Relaxed structures: Cu(111) on In2O3(01−12) (corundum structure)

The metal film is strained to fit the substrate, and the learned potential PET-MAD placed it. DFT then relaxed the substrate's upper half and the film's two nearest planes, with the rest of the film rigid.

The substrate's slab alone (48 In and 72 O atoms), relaxed in r2SCAN+rVV10:
120
Lattice="5.4973 5.7782 0 -10.9946 11.5565 0 0 0 29.3347" pbc="T T F"
O 0.818 1.825 5.5
O -3.57 4.714 5.5
O 1.928 4.714 5.5
O -4.679 7.603 5.5
O 0.818 7.603 5.5
O -9.067 10.492 5.5
O -3.57 10.492 5.5
O -4.679 13.381 5.5
In 0.12 3.78 5.866
In -2.872 6.669 5.866
In 2.625 6.669 5.866
In -5.377 9.558 5.866
In 0.12 9.558 5.866
In -8.369 12.447 5.866
In -2.872 12.447 5.866
In -5.377 15.336 5.866
O -1.636 2.499 6.536
O -1.116 5.388 6.536
O 4.381 5.388 6.536
O -7.133 8.277 6.536
O -1.636 8.277 6.536
O -6.613 11.166 6.536
O -1.116 11.166 6.536
O -7.133 14.055 6.536
In -0.019 1.202 7.461
In -2.733 4.092 7.462
In 2.764 4.092 7.462
In -5.516 6.981 7.461
In -0.019 6.981 7.461
In -8.23 9.87 7.462
In -2.733 9.87 7.462
In -5.516 12.759 7.461
O 0.821 3.287 7.88
O -3.573 6.177 7.88
O 1.924 6.177 7.88
O -4.676 9.066 7.88
O 0.821 9.066 7.88
O -9.07 11.955 7.88
O -3.573 11.955 7.88
O -4.676 14.844 7.88
O -0.824 1.434 9.427
O -1.926 4.324 9.427
O 3.571 4.324 9.427
O -6.321 7.213 9.427
O -0.824 7.213 9.427
O -7.424 10.102 9.427
O -1.926 10.102 9.427
O -6.321 12.991 9.427
In 0 3.504 9.801
In -2.75 6.393 9.801
In 2.747 6.393 9.801
In -5.497 9.283 9.801
In 0 9.283 9.801
In -8.248 12.172 9.801
In -2.75 12.172 9.801
In -5.497 15.061 9.801
O 1.629 2.204 10.639
O -4.378 5.093 10.639
O 1.12 5.093 10.639
O -3.868 7.982 10.639
O 1.629 7.982 10.639
O -9.875 10.871 10.639
O -4.378 10.871 10.639
O -3.868 13.76 10.639
In -0.001 0.904 11.472
In -2.75 3.793 11.472
In 2.748 3.793 11.472
In -5.498 6.682 11.472
In -0.001 6.682 11.472
In -8.247 9.571 11.472
In -2.75 9.571 11.472
In -5.498 12.46 11.472
O -0.824 2.974 11.845
O -1.927 5.863 11.845
O 3.571 5.863 11.845
O -6.321 8.752 11.845
O -0.824 8.752 11.845
O -7.424 11.641 11.845
O -1.927 11.641 11.845
O -6.321 14.53 11.845
O 0.82 1.12 13.392
O -3.573 4.009 13.392
O 1.925 4.009 13.392
O -4.678 6.898 13.392
O 0.82 6.898 13.392
O -9.07 9.787 13.392
O -3.573 9.787 13.392
O -4.677 12.676 13.392
In -0.019 3.205 13.81
In -2.734 6.094 13.81
In 2.763 6.094 13.81
In -5.516 8.983 13.81
In -0.019 8.983 13.81
In -8.231 11.872 13.81
In -2.734 11.872 13.81
In -5.516 14.762 13.81
O -1.636 1.908 14.735
O -1.117 4.797 14.736
O 4.38 4.797 14.736
O -7.134 7.686 14.735
O -1.636 7.686 14.735
O -6.614 10.575 14.736
O -1.117 10.575 14.736
O -7.134 13.465 14.735
In 0.119 0.627 15.405
In -2.873 3.516 15.405
In 2.625 3.516 15.405
In -5.378 6.405 15.405
In 0.119 6.405 15.405
In -8.37 9.294 15.405
In -2.873 9.294 15.405
In -5.378 12.184 15.405
O 0.817 2.584 15.771
O -3.57 5.473 15.771
O 1.927 5.473 15.771
O -4.681 8.362 15.771
O 0.817 8.362 15.771
O -9.067 11.251 15.771
O -3.57 11.251 15.771
O -4.681 14.14 15.771

The strained film alone (84 Cu atoms), relaxed in r2SCAN+rVV10:
84
Lattice="5.4973 5.7782 0 -10.9946 11.5565 0 0 0 29.3347" pbc="T T F"
Cu 0.342 1.866 18.19
Cu -2.276 2.417 18.19
Cu 2.174 3.792 18.19
Cu -0.444 4.343 18.19
Cu -3.061 4.893 18.19
Cu 4.006 5.719 18.19
Cu 1.389 6.269 18.19
Cu -1.229 6.819 18.19
Cu -3.847 7.369 18.19
Cu -6.465 7.92 18.19
Cu 0.603 8.745 18.19
Cu -2.014 9.296 18.19
Cu -4.632 9.846 18.19
Cu -7.25 10.396 18.19
Cu -9.868 10.946 18.19
Cu -0.182 11.222 18.19
Cu -2.8 11.772 18.19
Cu -5.418 12.322 18.19
Cu -8.035 12.873 18.19
Cu -3.585 14.248 18.19
Cu -6.203 14.799 18.19
Cu -1.116 1.422 20.154
Cu 0.716 3.348 20.154
Cu -1.902 3.898 20.154
Cu 2.548 5.274 20.154
Cu -0.069 5.824 20.154
Cu -2.687 6.375 20.154
Cu -5.305 6.925 20.154
Cu 1.763 7.75 20.154
Cu -0.855 8.301 20.154
Cu -3.472 8.851 20.154
Cu -6.09 9.401 20.154
Cu -8.708 9.952 20.154
Cu 0.978 10.227 20.154
Cu -1.64 10.777 20.154
Cu -4.258 11.327 20.154
Cu -6.875 11.878 20.154
Cu -9.493 12.428 20.154
Cu -2.425 13.254 20.154
Cu -5.043 13.804 20.154
Cu -7.661 14.354 20.154
Cu -5.828 16.28 20.154
Cu 0.044 0.428 22.14
Cu 1.876 2.354 22.14
Cu -0.742 2.904 22.14
Cu 3.708 4.28 22.14
Cu 1.091 4.83 22.14
Cu -1.527 5.381 22.14
Cu -4.145 5.931 22.14
Cu 2.923 6.756 22.14
Cu 0.305 7.307 22.14
Cu -2.312 7.857 22.14
Cu -4.93 8.407 22.14
Cu -7.548 8.957 22.14
Cu 2.138 9.233 22.14
Cu -0.48 9.783 22.14
Cu -3.098 10.333 22.14
Cu -5.715 10.884 22.14
Cu -8.333 11.434 22.14
Cu -1.265 12.259 22.14
Cu -3.883 12.81 22.14
Cu -6.501 13.36 22.14
Cu -4.668 15.286 22.14
Cu 0.393 1.895 24.196
Cu -2.225 2.446 24.196
Cu 2.225 3.821 24.196
Cu -0.393 4.372 24.196
Cu -3.01 4.922 24.196
Cu 4.057 5.747 24.196
Cu 1.44 6.298 24.196
Cu -1.178 6.848 24.196
Cu -3.796 7.398 24.196
Cu -6.414 7.949 24.196
Cu 0.654 8.774 24.196
Cu -1.963 9.324 24.196
Cu -4.581 9.875 24.196
Cu -7.199 10.425 24.196
Cu -9.817 10.975 24.196
Cu -0.131 11.251 24.196
Cu -2.749 11.801 24.196
Cu -5.366 12.351 24.196
Cu -7.984 12.901 24.196
Cu -3.534 14.277 24.196
Cu -6.152 14.828 24.196
